Relaxed surfaces of AlAgTe2 (I-42d)

Miller indices refer to the conventional cell with roughly a = 6.3 Å, c = 12.0 Å. A slab's termination, or an adsorbate's site, needn't be the most stable one. Unless it was free, the lattice is the bulk crystal's, which may come from another functional.

A (110) slab (4 Ag, 4 Al and 8 Te atoms), relaxed in r2SCAN+rVV10 with the first 8 atoms held:
16
Lattice="7.4991 0 0 -2.132 7.1897 0 0 0 21.3143" pbc="T T F"
Te 0.193 2.77 9.443
Ag 0 0 9.536
Al 2.684 3.595 9.536
Te 2.766 6.217 9.628
Te 3.832 2.622 11.686
Al 3.75 0 11.779
Ag -1.066 3.595 11.779
Te -0.873 6.365 11.871
Te -1.239 6.41 6.936
Te 3.863 2.913 7.315
Ag 3.153 0.276 7.942
Al 6.07 4.141 7.955
Al 7.136 0.547 13.359
Ag 2.087 3.871 13.372
Te 2.797 6.508 14
Te -0.173 2.815 14.379

A (110) slab with CO added as an adsorbate (4 Ag, 4 Al, 1 C, 1 O and 8 Te atoms), relaxed in r2SCAN+rVV10 with the first 8 atoms held:
18
Lattice="7.4991 0 0 -2.132 7.1897 0 0 0 21.3143" pbc="T T F"
Te -1.239 6.41 5.686
Te 3.863 2.913 6.065
Ag 3.153 0.276 6.692
Al 6.07 4.141 6.705
Te 0.193 2.77 8.193
Ag 0 0 8.286
Al 2.684 3.595 8.286
Te 2.766 6.217 8.378
Te 3.909 2.635 10.411
Al 3.736 0.001 10.539
Te -0.891 6.288 10.592
Ag -0.795 3.418 10.766
Ag 2.042 3.706 12.095
Al 7.221 0.235 12.396
Te 2.713 6.38 12.759
Te -0.103 2.597 13.312
C -1.433 6.487 13.972
O -0.827 6.08 14.832

A (110) slab with CO added as an adsorbate (4 Ag, 4 Al, 1 C, 1 O and 8 Te atoms), relaxed in r2SCAN+rVV10 with the first 8 atoms held:
18
Lattice="7.4991 0 0 -2.132 7.1897 0 0 0 21.3143" pbc="T T F"
Te -1.239 6.41 5.686
Te 3.863 2.913 6.065
Ag 3.153 0.276 6.692
Al 6.07 4.141 6.705
Te 0.193 2.77 8.193
Ag 0 0 8.286
Al 2.684 3.595 8.286
Te 2.766 6.217 8.378
Te 3.85 2.603 10.4
Al 1.579 7.157 10.533
Te -0.896 6.223 10.631
Ag -0.904 3.23 10.766
Al 7.202 0.571 12.061
Ag 2.726 3.715 12.69
Te 2.839 6.579 12.744
Te 0.165 2.744 13.236
C 3.877 3.055 14.428
O 4.06 2.694 15.482

A (110) slab (4 Ag, 4 Al and 8 Te atoms), relaxed in r2SCAN+rVV10 with the first 8 atoms held:
16
Lattice="7.4991 0 0 -2.132 7.1897 0 0 0 21.3143" pbc="T T F"
Te -1.239 6.41 5.686
Te 3.863 2.913 6.065
Ag 3.153 0.276 6.692
Al 6.07 4.141 6.705
Te 0.193 2.77 8.193
Ag 0 0 8.286
Al 2.684 3.595 8.286
Te 2.766 6.217 8.378
Te 3.891 2.62 10.399
Al 1.574 7.176 10.533
Te -0.899 6.228 10.615
Ag -0.797 3.272 10.794
Al 7.15 0.454 12.111
Ag 2.108 3.798 12.105
Te 2.77 6.471 12.737
Te 0.005 2.617 13.338
